Relaxed structures from a DFT study of these cases:
- a regular C-C bond with added 2 H near the interface of SiO2 on the polar faces of 4H-SiC (model 4)
- a regular C-C bond near the interface of SiO2 on the polar faces of 4H-SiC (model 4)

They can include metastable forms and reference structures, such as a clean host or a free molecule. Learned potentials proposed many of the starting structures, and made any amorphous part.

A periodic cell (C92H10O62Si118, charge +2), relaxed in HSE06:
282
Lattice="11.0972 0 0 -0.4268 11.089 0 -0.2095 -0.4619 25.8273" pbc="T T T"
C 10.208 9.213 0.567
C 1.637 0.394 0.73
C 9.73 1.126 0.733
C 6.704 1.92 0.7
C 0.753 3.331 0.729
C 8.877 4.127 0.657
C 7.167 9.964 0.674
C 3.762 2.575 0.848
C 5.915 4.715 0.819
C 2.938 5.536 0.797
C -0.048 6.284 0.779
C 8.039 7.032 0.807
C 5.062 7.738 0.842
C 2.177 8.566 0.772
C 4.172 10.667 0.76
Si 6.31 0.152 1.263
Si 8.443 2.376 1.306
Si 1.675 6.793 1.321
Si 9.763 7.521 1.324
Si 0.798 9.747 1.324
Si 8.91 10.459 1.26
Si 3.341 0.843 1.391
Si 0.342 1.609 1.359
Si 2.471 3.819 1.37
Si 10.586 4.573 1.354
Si 7.618 5.306 1.388
Si 4.639 6.006 1.375
Si 6.763 8.241 1.39
Si 5.438 3.058 1.53
Si 3.834 8.972 1.53
C 6.345 0.129 3.203
C 0.357 1.6 3.248
C 8.464 2.352 3.221
C 10.596 4.56 3.249
C 1.657 6.793 3.235
C 9.758 7.526 3.231
C 0.788 9.726 3.228
C 8.904 10.461 3.188
C 3.348 0.847 3.28
C 2.483 3.814 3.27
C 7.618 5.295 3.278
C 4.65 6.018 3.278
C 6.77 8.259 3.276
C 5.471 3.061 3.365
C 3.803 8.987 3.364
Si 9.742 1.105 3.841
Si 7.197 9.987 3.849
Si 1.635 0.363 3.87
Si 6.775 1.834 3.887
Si 3.752 2.574 3.915
Si 0.776 3.326 3.873
Si 8.897 4.063 3.877
Si 5.919 4.799 3.917
Si 2.926 5.543 3.869
Si -0.059 6.293 3.852
Si 8.055 7.026 3.877
Si 5.08 7.743 3.918
Si 2.069 8.5 3.889
Si 10.176 9.241 3.852
Si 4.224 10.727 3.897
C 9.744 1.103 5.747
C 1.639 0.365 5.763
C 6.774 1.837 5.782
C 3.769 2.578 5.793
C 0.779 3.321 5.763
C 8.899 4.056 5.771
C 5.92 4.8 5.796
C 2.924 5.543 5.761
C -0.065 6.284 5.751
C 8.048 7.02 5.771
C 5.069 7.754 5.797
C 2.065 8.502 5.775
C 10.175 9.243 5.751
C 7.194 9.985 5.755
C 4.218 10.724 5.784
Si 8.049 0.609 6.399
Si 5.064 1.351 6.408
Si 2.058 2.094 6.391
Si 10.174 2.823 6.391
Si 7.199 3.563 6.406
Si 4.204 4.308 6.388
Si 1.213 5.048 6.372
Si 9.327 5.784 6.382
Si 6.342 6.524 6.408
Si 3.351 7.266 6.39
Si 0.356 8.01 6.382
Si 8.47 8.75 6.381
Si 5.494 9.487 6.403
Si 2.502 10.229 6.388
Si 10.6 10.967 6.378
C -0.067 -0.117 8.279
C 8.046 0.609 8.306
C 5.065 1.345 8.31
C 2.064 2.103 8.283
C 10.175 2.821 8.306
C 7.199 3.563 8.314
C 4.209 4.302 8.277
C 1.215 5.046 8.266
C 9.321 5.782 8.283
C 6.329 6.522 8.302
C 3.351 7.264 8.285
C 0.355 8.01 8.284
C 8.465 8.747 8.285
C 5.492 9.486 8.312
C 2.503 10.229 8.286
Si 1.647 0.38 8.881
Si 9.746 1.093 8.924
Si 6.769 1.839 8.926
Si 3.777 2.58 8.884
Si 0.786 3.334 8.902
Si 8.909 4.061 8.918
Si 5.908 4.791 8.9
Si 2.926 5.529 8.872
Si -0.064 6.273 8.874
Si 8.035 7.016 8.884
Si 5.052 7.762 8.912
Si 2.073 8.5 8.884
Si 10.171 9.253 8.886
Si 7.2 9.979 8.928
Si 4.205 10.709 8.928
C 1.652 0.392 10.759
C 9.74 1.088 10.842
C 6.768 1.839 10.838
C 3.781 2.574 10.765
C 0.785 3.34 10.811
C 8.914 4.065 10.845
C 5.901 4.783 10.807
C 2.93 5.513 10.752
C -0.059 6.273 10.759
C 8.027 7.013 10.771
C 5.048 7.763 10.824
C 2.072 8.495 10.771
C 10.175 9.257 10.776
C 7.201 9.981 10.844
C 4.203 10.703 10.848
Si 1.66 6.751 11.343
Si 9.755 7.516 11.319
Si 0.801 9.755 11.346
Si 3.354 0.877 11.42
Si 0.36 1.605 11.395
Si 5.457 3.049 11.421
Si 2.516 3.787 11.402
Si 7.604 5.291 11.391
Si 4.612 6.026 11.382
Si 6.766 8.257 11.421
Si 6.34 0.114 11.469
Si 8.476 2.334 11.453
Si 10.629 4.586 11.461
Si 3.747 8.977 11.469
Si 8.906 10.445 11.508
C 9.744 7.511 13.145
C 1.695 6.692 13.194
C 0.841 9.803 13.193
C 3.39 1.037 13.344
C 0.342 1.614 13.259
C 2.634 3.662 13.313
C 7.562 5.272 13.327
C 4.598 6.023 13.282
C 6.773 8.249 13.328
C 6.338 0.12 13.382
C 8.455 2.35 13.39
C 5.293 2.999 13.366
C 10.655 4.615 13.498
C 3.724 8.973 13.457
C 8.914 10.416 13.562
C 3.758 2.568 13.774
Si 5.8 4.754 13.805
Si 8.097 7.032 13.797
Si 1.657 0.42 13.851
Si 0.865 3.277 13.945
Si 8.889 4.094 13.867
Si 2.915 5.456 13.87
Si 0.002 6.492 13.928
Si 5.077 7.718 13.897
Si 1.893 8.428 13.917
Si 10.349 9.112 13.934
Si 9.782 1.109 13.985
Si 6.725 1.848 13.977
Si 4.169 10.758 13.961
Si 7.125 9.947 14.073
H 3.731 2.573 14.867
C 0.376 8.018 15.143
O 8.422 6.951 15.429
O 1.458 0.443 15.498
O 2.84 5.432 15.514
O 5.377 7.466 15.519
O 10.023 1.308 15.623
O 6.946 1.982 15.62
O 0.883 3.035 15.595
O 5.607 4.854 15.589
O 4.209 10.681 15.605
O 8.592 4.33 15.699
O 6.72 9.881 15.703
Si 0.464 1.551 16.159
H 8.954 3.605 16.237
H 5.606 4.022 16.158
H 0.387 8.081 16.224
Si 8.434 5.856 16.572
Si 5.543 6.299 16.578
Si 5.396 10.234 16.614
Si 2.837 5.493 17.122
Si 6.695 1.861 17.211
O 6.989 6.038 17.311
O 5.523 3.005 17.415
O 9.738 5.705 17.453
O 1.379 6.069 17.509
O 4.24 6.296 17.499
O 6.144 0.416 17.56
O 0.542 1.475 17.74
O 4.858 9.194 17.747
O 3.19 4.116 17.892
O 7.976 2.073 18.178
Si -0.045 6.206 18.288
Si 4.47 3.436 18.627
O -0.399 7.755 18.571
O 10.52 10.383 19.118
Si 0.242 0.875 19.209
O 3.852 2.178 19.341
Si 4.569 9.568 19.326
O 3.924 -0.33 19.509
O 5.42 4.287 19.626
O 0.02 5.216 19.569
Si -0.027 8.948 19.619
O 1.574 8.958 19.716
O 10.09 1.757 19.768
Si 8.477 1.962 19.767
O 5.967 9.925 19.984
O 1.608 0.978 20.068
O 4.013 8.289 20.146
Si 3.225 0.958 20.173
O 2.214 6.431 20.203
O 7.922 3.379 20.354
Si 2.51 7.979 20.604
O 7.892 0.751 20.665
Si 6.451 3.898 20.849
Si 1.061 5.432 20.784
O 8.277 9.313 20.948
O 10.571 8.494 21.082
Si 7.046 10.329 21.082
O 1.787 4.137 21.419
O 5.808 2.615 21.567
O 3.646 1.149 21.725
O 8.562 6.777 21.723
O 6.552 5.167 21.826
Si 9.153 8.279 21.815
O 0.371 6.177 22.033
O 2.132 8.188 22.173
Si 4.583 2.199 22.518
O 6.521 10.066 22.59
Si 7.479 6.123 22.746
O 3.814 3.56 22.917
Si 2.44 4.368 22.913
Si 1.371 7.023 23.028
O 2.585 5.949 23.296
O 6.616 7.388 23.363
O 9.191 8.574 23.414
Si 6.222 8.949 23.741
O 5.208 1.579 23.877
O 8.209 5.181 23.88
O 4.619 9.043 23.962
O 0.946 1.422 24.13
O 7.654 2.56 24.065
O 10.124 3.3 24.107
O 1.506 3.887 24.104
O -0.014 10.053 24.089
O 2.96 -0.331 24.164
O 0.324 7.469 24.172
Si 10.374 8.683 24.531
Si 8.646 3.749 24.59
Si 1.46 0.008 24.703
Si 0.461 2.847 24.711
Si 6.272 2.291 24.878
Si 3.451 9.634 24.899
O 7.016 9.456 25.059
O 5.743 3.844 25.245
O 2.438 8.341 25.227
H 9.531 0.678 25.461
H 2.761 5.082 25.535
H -0.26 5.809 25.513
H 7.792 6.563 25.543
H 3.621 2.123 25.582
H 4.789 7.285 25.577

A periodic cell (C92H10O62Si118, charge +1, net moment 1 μB), relaxed in HSE06:
282
Lattice="11.0972 0 0 -0.4268 11.089 0 -0.2095 -0.4619 25.8273" pbc="T T T"
C 10.217 9.211 0.565
C 1.644 0.393 0.73
C 9.737 1.124 0.732
C 6.709 1.919 0.701
C 0.76 3.33 0.727
C 8.883 4.124 0.659
C 7.174 9.962 0.677
C 3.768 2.575 0.847
C 5.921 4.715 0.819
C 2.943 5.535 0.796
C -0.042 6.282 0.778
C 8.045 7.031 0.806
C 5.067 7.737 0.842
C 2.184 8.565 0.775
C 4.179 10.666 0.761
Si 6.316 0.151 1.266
Si 8.449 2.374 1.308
Si 1.681 6.792 1.323
Si 9.769 7.52 1.323
Si 0.805 9.746 1.326
Si 8.917 10.457 1.261
Si 3.348 0.842 1.393
Si 0.349 1.608 1.359
Si 2.477 3.818 1.372
Si 10.593 4.571 1.354
Si 7.624 5.305 1.389
Si 4.644 6.005 1.377
Si 6.769 8.24 1.392
Si 5.443 3.058 1.532
Si 3.84 8.972 1.532
C 6.349 0.129 3.203
C 0.363 1.6 3.246
C 8.469 2.351 3.22
C 10.602 4.559 3.247
C 1.662 6.793 3.235
C 9.764 7.525 3.229
C 0.794 9.726 3.228
C 8.909 10.461 3.186
C 3.354 0.848 3.28
C 2.489 3.814 3.27
C 7.622 5.295 3.276
C 4.655 6.018 3.277
C 6.774 8.258 3.275
C 5.476 3.062 3.364
C 3.808 8.988 3.365
Si 9.748 1.104 3.841
Si 7.2 9.987 3.85
Si 1.641 0.364 3.874
Si 6.779 1.834 3.89
Si 3.758 2.575 3.92
Si 0.782 3.325 3.877
Si 8.902 4.063 3.878
Si 5.923 4.8 3.919
Si 2.931 5.543 3.873
Si -0.053 6.292 3.854
Si 8.06 7.026 3.877
Si 5.084 7.744 3.921
Si 2.074 8.5 3.893
Si 10.182 9.24 3.853
Si 4.229 10.729 3.902
C 9.748 1.104 5.741
C -0.059 6.285 5.748
C 10.18 9.244 5.746
C 7.196 9.986 5.75
C 1.645 0.367 5.764
C 6.777 1.838 5.78
C 3.774 2.579 5.795
C 0.785 3.321 5.764
C 8.903 4.057 5.766
C 5.922 4.801 5.795
C 2.928 5.543 5.763
C 8.053 7.022 5.766
C 5.071 7.756 5.796
C 2.07 8.503 5.776
C 4.221 10.727 5.785
Si 8.053 0.609 6.397
Si 5.067 1.354 6.418
Si 2.066 2.096 6.401
Si 10.178 2.824 6.392
Si 7.203 3.565 6.406
Si 4.207 4.308 6.397
Si 1.217 5.048 6.378
Si 9.332 5.785 6.382
Si 6.346 6.527 6.407
Si 3.354 7.265 6.397
Si 0.36 8.01 6.385
Si 8.473 8.753 6.378
Si 5.495 9.489 6.408
Si 2.506 10.23 6.395
Si 10.604 10.968 6.377
C -0.064 -0.114 8.27
C 8.05 0.609 8.293
C 5.069 1.349 8.318
C 2.073 2.106 8.294
C 10.177 2.821 8.297
C 7.204 3.566 8.305
C 4.213 4.303 8.283
C 1.217 5.045 8.267
C 9.325 5.785 8.277
C 6.332 6.53 8.292
C 3.352 7.26 8.289
C 0.358 8.011 8.281
C 8.466 8.754 8.273
C 5.489 9.49 8.313
C 2.505 10.229 8.289
Si 1.647 0.38 8.885
Si 9.747 1.094 8.922
Si 6.781 1.84 8.926
Si 3.788 2.585 8.915
Si 0.783 3.332 8.91
Si 8.912 4.063 8.92
Si 5.917 4.801 8.898
Si 2.926 5.523 8.886
Si -0.061 6.273 8.88
Si 8.039 7.024 8.877
Si 5.052 7.763 8.918
Si 2.074 8.499 8.892
Si 10.172 9.256 8.88
Si 7.2 9.983 8.927
Si 4.204 10.714 8.942
C 8.033 7.031 10.749
C 1.648 0.391 10.755
C 9.738 1.086 10.827
C 6.792 1.84 10.819
C 3.806 2.584 10.813
C 0.774 3.335 10.807
C 8.916 4.072 10.831
C 5.918 4.803 10.784
C 2.926 5.501 10.767
C -0.057 6.272 10.758
C 5.043 7.764 10.823
C 2.072 8.492 10.775
C 10.172 9.262 10.759
C 7.194 9.987 10.834
C 4.196 10.711 10.862
Si 9.757 7.522 11.31
Si 0.793 9.751 11.342
Si 3.337 0.882 11.438
Si 0.349 1.598 11.396
Si 5.525 3.074 11.423
Si 2.495 3.771 11.422
Si 7.623 5.314 11.388
Si 4.617 6.021 11.386
Si 1.659 6.745 11.357
Si 6.765 8.262 11.418
Si 6.342 0.13 11.472
Si 8.496 2.346 11.467
Si 10.615 4.588 11.481
Si 3.746 8.98 11.48
Si 8.9 10.445 11.501
C 9.755 7.52 13.127
C 1.703 6.674 13.207
C 0.806 9.761 13.182
C 0.323 1.588 13.253
C 5.688 3.117 13.312
C 2.488 3.631 13.332
C 7.621 5.35 13.285
C 4.599 6.006 13.28
C 6.765 8.257 13.316
C 6.331 0.153 13.381
C 3.27 0.981 13.356
C 8.541 2.363 13.39
C 10.61 4.632 13.49
C 3.717 8.985 13.462
C 8.897 10.403 13.531
H 4.685 2.83 13.7
Si 5.926 4.844 13.79
Si 8.121 7.065 13.808
Si 1.58 0.356 13.86
C 3.148 2.39 13.945
Si 2.913 5.415 13.885
Si -0.007 6.484 13.922
Si 5.072 7.718 13.896
Si 1.882 8.416 13.923
Si 10.329 9.095 13.929
Si 9.781 1.085 13.979
Si 6.866 1.86 13.98
Si 0.741 3.281 13.957
Si 8.867 4.137 14.001
Si 4.153 10.783 13.974
Si 7.108 9.953 14.056
H 3.272 2.436 15.023
C 0.361 8.011 15.143
O 8.428 7.021 15.431
O 1.425 0.417 15.506
O 2.866 5.391 15.524
O 5.375 7.474 15.514
O 10.001 1.17 15.619
O 6.997 1.938 15.623
O 0.765 3.017 15.598
O 8.562 4.387 15.628
O 5.645 4.881 15.555
O 4.202 10.703 15.615
O 6.712 9.89 15.687
H 5.721 4.049 16.103
Si 0.404 1.519 16.16
H 0.368 8.065 16.224
Si 8.475 5.784 16.471
Si 5.603 6.307 16.573
Si 5.405 10.258 16.61
Si 2.885 5.491 17.129
Si 6.767 1.863 17.212
O 7.041 6.04 17.281
O 5.6 3.016 17.419
O 9.783 5.753 17.392
O 1.435 6.084 17.521
O 4.291 6.29 17.492
O 6.161 0.431 17.559
O 0.525 1.46 17.742
O 4.877 9.208 17.745
O 3.24 4.112 17.899
O 8.008 2.018 18.233
Si -0.027 6.212 18.244
Si 4.534 3.436 18.612
O -0.349 7.764 18.575
O -0.553 10.386 19.15
Si 0.261 0.88 19.218
O 3.913 2.181 19.34
Si 4.593 9.581 19.319
O 3.937 -0.327 19.498
O 0.048 5.233 19.545
O 5.46 4.289 19.635
Si 0 8.947 19.626
O 1.601 8.97 19.744
O 10.127 1.756 19.821
Si 8.513 1.954 19.8
O 5.981 9.959 19.989
O 1.642 1.001 20.053
Si 3.256 0.97 20.156
O 2.256 6.436 20.218
O 4.045 8.306 20.156
O 7.956 3.372 20.391
Si 2.543 7.987 20.612
O 7.938 0.75 20.724
Si 1.081 5.442 20.761
Si 6.482 3.895 20.856
O 8.274 9.288 20.95
O -0.511 8.495 21.091
Si 7.065 10.329 21.092
O 1.796 4.143 21.409
O 5.827 2.621 21.584
O 3.667 1.147 21.717
O 8.586 6.765 21.738
O 6.567 5.162 21.841
Si 9.168 8.271 21.814
O 0.391 6.18 22.019
O 2.161 8.188 22.185
Si 4.594 2.199 22.514
O 6.532 10.056 22.597
Si 7.495 6.117 22.753
O 3.811 3.551 22.921
Si 2.442 4.367 22.902
Si 1.385 7.02 23.019
O 2.594 5.944 23.3
O 6.631 7.38 23.374
O 9.2 8.574 23.415
Si 6.235 8.942 23.744
O 5.21 1.577 23.88
O 8.223 5.177 23.892
O 4.631 9.034 23.97
O 0.963 1.42 24.131
O 7.659 2.556 24.07
O 10.127 3.283 24.11
O 1.501 3.89 24.093
O -0.003 10.052 24.09
O 2.971 -0.335 24.164
O 0.336 7.466 24.165
Si 10.386 8.679 24.527
Si 8.653 3.742 24.594
Si 1.472 0.005 24.703
Si 0.47 2.844 24.709
Si 6.274 2.289 24.879
Si 3.461 9.63 24.9
O 7.026 9.454 25.063
O 5.746 3.842 25.246
O 2.445 8.341 25.231
H 9.537 0.677 25.46
H 2.765 5.081 25.534
H -0.251 5.808 25.511
H 7.797 6.563 25.543
H 3.627 2.123 25.582
H 4.794 7.284 25.578

A periodic cell (C92H10O62Si118), relaxed in HSE06:
282
Lattice="11.0972 0 0 -0.4268 11.089 0 -0.2095 -0.4619 25.8273" pbc="T T T"
C 10.214 9.211 0.561
C 1.643 0.393 0.728
C 9.735 1.123 0.73
C 6.706 1.917 0.696
C 0.759 3.33 0.724
C 8.881 4.123 0.655
C 7.174 9.957 0.681
C 3.767 2.573 0.844
C 5.919 4.713 0.815
C 2.943 5.534 0.792
C -0.043 6.281 0.775
C 8.044 7.03 0.803
C 5.068 7.736 0.842
C 2.184 8.564 0.773
C 4.179 10.665 0.76
Si 6.316 0.149 1.265
Si 8.447 2.373 1.305
Si 1.68 6.791 1.32
Si 9.768 7.521 1.321
Si 0.803 9.745 1.322
Si 8.917 10.456 1.263
Si 3.347 0.84 1.392
Si 0.348 1.608 1.357
Si 2.476 3.817 1.369
Si 10.591 4.57 1.351
Si 7.623 5.304 1.386
Si 4.644 6.004 1.375
Si 6.769 8.238 1.396
Si 5.443 3.056 1.53
Si 3.841 8.971 1.532
C 6.351 0.128 3.202
C 0.362 1.599 3.243
C 8.468 2.35 3.218
C 10.6 4.559 3.243
C 1.662 6.793 3.23
C 9.763 7.526 3.226
C 0.794 9.727 3.223
C 8.911 10.461 3.186
C 3.354 0.847 3.278
C 2.489 3.813 3.266
C 7.622 5.295 3.272
C 4.656 6.017 3.274
C 6.776 8.258 3.276
C 5.476 3.06 3.362
C 3.81 8.988 3.363
Si 9.748 1.103 3.843
Si 1.641 0.364 3.873
Si 6.779 1.832 3.893
Si 3.758 2.574 3.92
Si 0.781 3.325 3.875
Si 8.901 4.062 3.877
Si 5.924 4.798 3.92
Si 2.932 5.543 3.871
Si -0.054 6.293 3.85
Si 8.06 7.025 3.879
Si 5.086 7.742 3.921
Si 2.074 8.502 3.89
Si 10.183 9.241 3.854
Si 7.203 9.986 3.854
Si 4.231 10.729 3.904
C 9.749 1.102 5.742
C -0.061 6.287 5.74
C 10.182 9.247 5.745
C 1.645 0.369 5.76
C 6.778 1.836 5.782
C 3.774 2.579 5.792
C 0.783 3.321 5.757
C 8.9 4.057 5.761
C 5.923 4.799 5.792
C 2.929 5.545 5.756
C 8.053 7.021 5.765
C 5.076 7.755 5.791
C 2.07 8.508 5.767
C 7.201 9.986 5.751
C 4.225 10.728 5.784
Si 8.055 0.61 6.407
Si 5.068 1.356 6.426
Si 2.066 2.098 6.401
Si 10.175 2.824 6.39
Si 7.202 3.563 6.413
Si 4.207 4.308 6.398
Si 1.215 5.051 6.37
Si 9.331 5.784 6.382
Si 6.346 6.521 6.413
Si 3.357 7.272 6.387
Si 0.362 8.012 6.383
Si 8.477 8.751 6.385
Si 5.501 9.489 6.409
Si 2.509 10.235 6.394
Si 10.608 10.97 6.385
C 1.214 5.052 8.249
C -0.053 -0.11 8.28
C 8.053 0.609 8.304
C 5.067 1.355 8.325
C 2.069 2.112 8.288
C 10.17 2.822 8.286
C 7.2 3.561 8.308
C 4.208 4.305 8.278
C 9.324 5.78 8.27
C 6.333 6.516 8.297
C 3.356 7.277 8.267
C 0.362 8.014 8.272
C 8.476 8.747 8.277
C 5.501 9.488 8.307
C 2.513 10.24 8.282
Si 1.663 0.39 8.902
Si 9.755 1.098 8.934
Si 3.778 2.591 8.928
Si 0.772 3.34 8.894
Si 8.907 4.061 8.925
Si 5.908 4.784 8.92
Si 2.925 5.545 8.86
Si -0.064 6.276 8.873
Si 8.04 7.013 8.887
Si 5.059 7.761 8.914
Si 2.079 8.512 8.882
Si 10.183 9.257 8.891
Si 7.211 9.977 8.934
Si 4.217 10.712 8.945
Si 6.778 1.84 8.95
C 2.921 5.548 10.712
C -0.064 6.281 10.742
C 1.683 0.41 10.778
C 9.757 1.092 10.838
C 6.782 1.834 10.847
C 3.766 2.603 10.825
C 0.75 3.354 10.771
C 8.903 4.067 10.826
C 5.896 4.766 10.809
C 8.032 7.007 10.753
C 5.057 7.754 10.804
C 2.079 8.518 10.754
C 10.194 9.266 10.767
C 7.221 9.971 10.832
C 4.224 10.703 10.85
Si 1.649 6.782 11.325
Si 9.754 7.524 11.314
Si 0.378 1.622 11.404
Si 2.449 3.854 11.368
Si 7.594 5.284 11.414
Si 4.611 6.015 11.386
Si 6.776 8.244 11.419
Si 0.818 9.777 11.361
Si 6.372 0.102 11.483
Si 3.396 0.884 11.474
Si 8.498 2.343 11.48
Si 5.469 3.034 11.487
Si 10.595 4.601 11.476
Si 3.763 8.962 11.467
Si 8.923 10.447 11.508
C 9.735 7.539 13.127
C 2.311 3.967 13.208
C 1.65 6.797 13.159
C 0.86 9.855 13.205
C 0.398 1.641 13.262
C 7.533 5.267 13.295
C 4.58 5.982 13.256
C 6.782 8.223 13.306
C 6.399 0.077 13.384
C 3.522 0.895 13.406
C 8.55 2.349 13.396
C 5.463 2.913 13.42
C 3.749 8.893 13.424
H 3.056 3.266 13.524
C 10.561 4.665 13.478
C 8.946 10.414 13.528
Si 2.854 5.587 13.844
Si 8.098 7.003 13.806
Si 1.73 0.46 13.886
Si 0.734 3.369 13.939
Si 5.797 4.728 13.91
Si -0.024 6.52 13.91
Si 5.098 7.655 13.904
Si 1.888 8.469 13.916
Si 10.359 9.127 13.918
Si 9.84 1.099 13.982
Si 6.879 1.807 14.003
Si 8.834 4.128 14.008
Si 4.251 10.604 13.957
Si 7.177 9.902 14.056
C 4.327 2.057 14.17
H 3.67 2.687 14.765
H 4.826 1.56 15.009
C 0.374 8.039 15.136
O 8.449 6.966 15.413
O 1.562 0.534 15.529
O 5.624 4.878 15.534
O 2.796 5.496 15.477
O 5.377 7.481 15.523
O 10.096 1.185 15.615
O 7.064 1.86 15.636
O 0.828 3.083 15.58
O 8.591 4.346 15.638
O 4.29 10.479 15.598
O 6.83 9.805 15.69
Si 0.484 1.588 16.162
H 0.351 8.101 16.216
Si 8.454 5.742 16.477
Si 5.599 6.195 16.497
Si 5.503 10.114 16.61
Si 2.901 5.488 17.085
Si 6.779 1.782 17.221
O 7.039 6.021 17.273
O 9.777 5.742 17.394
O 6.261 0.301 17.53
O 5.569 2.801 17.532
O 1.445 6.054 17.538
O 4.293 6.274 17.458
O 0.566 1.506 17.751
O 3.252 4.076 17.801
O 4.937 9.131 17.792
O 8.037 1.952 18.233
Si -0.025 6.204 18.223
O -0.327 7.768 18.54
Si 4.51 3.4 18.586
O -0.568 10.389 19.1
Si 0.261 0.883 19.206
Si 4.597 9.6 19.32
O 3.948 -0.283 19.431
O 3.777 2.272 19.434
O 5.43 4.287 19.609
O 0.029 5.258 19.555
Si -0.008 8.955 19.59
O 10.137 1.759 19.825
Si 8.518 1.945 19.794
O 1.59 9.002 19.754
O 5.95 10.016 20.041
O 1.616 0.941 20.089
Si 3.233 0.965 20.158
O 2.244 6.466 20.239
O 4.03 8.358 20.201
O 7.937 3.364 20.366
Si 2.528 8.017 20.625
O 7.972 0.757 20.765
Si 6.457 3.891 20.813
Si 1.066 5.465 20.76
O 8.245 9.272 20.948
O 10.566 8.495 21.052
Si 7.067 10.346 21.113
O 1.774 4.159 21.405
O 5.813 2.62 21.568
O 3.676 1.092 21.724
O 8.584 6.753 21.73
O 6.559 5.152 21.819
Si 9.162 8.262 21.794
O 0.379 6.192 22.031
O 2.142 8.207 22.202
Si 4.584 2.181 22.494
O 6.554 10.067 22.628
Si 7.485 6.104 22.731
O 3.785 3.525 22.908
Si 2.432 4.366 22.89
Si 1.382 7.023 23.024
O 2.593 5.944 23.296
O 6.629 7.372 23.363
O 9.21 8.566 23.397
Si 6.243 8.934 23.746
O 5.206 1.577 23.871
O 8.212 5.168 23.881
O 4.638 9.031 23.974
O 0.968 1.422 24.131
O 7.656 2.548 24.07
O 10.123 3.277 24.109
O 1.492 3.899 24.091
O -0.008 10.055 24.091
O 2.971 -0.34 24.167
O 0.34 7.466 24.181
Si 10.383 8.677 24.52
Si 8.647 3.738 24.587
Si 1.472 0.005 24.701
Si 0.469 2.846 24.704
Si 6.267 2.286 24.87
Si 3.464 9.626 24.898
O 7.036 9.428 25.07
O 5.742 3.839 25.242
O 2.452 8.335 25.231
H 9.536 0.674 25.458
H 2.765 5.079 25.53
H -0.253 5.808 25.509
H 7.794 6.563 25.54
H 3.626 2.121 25.579
H 4.798 7.285 25.578
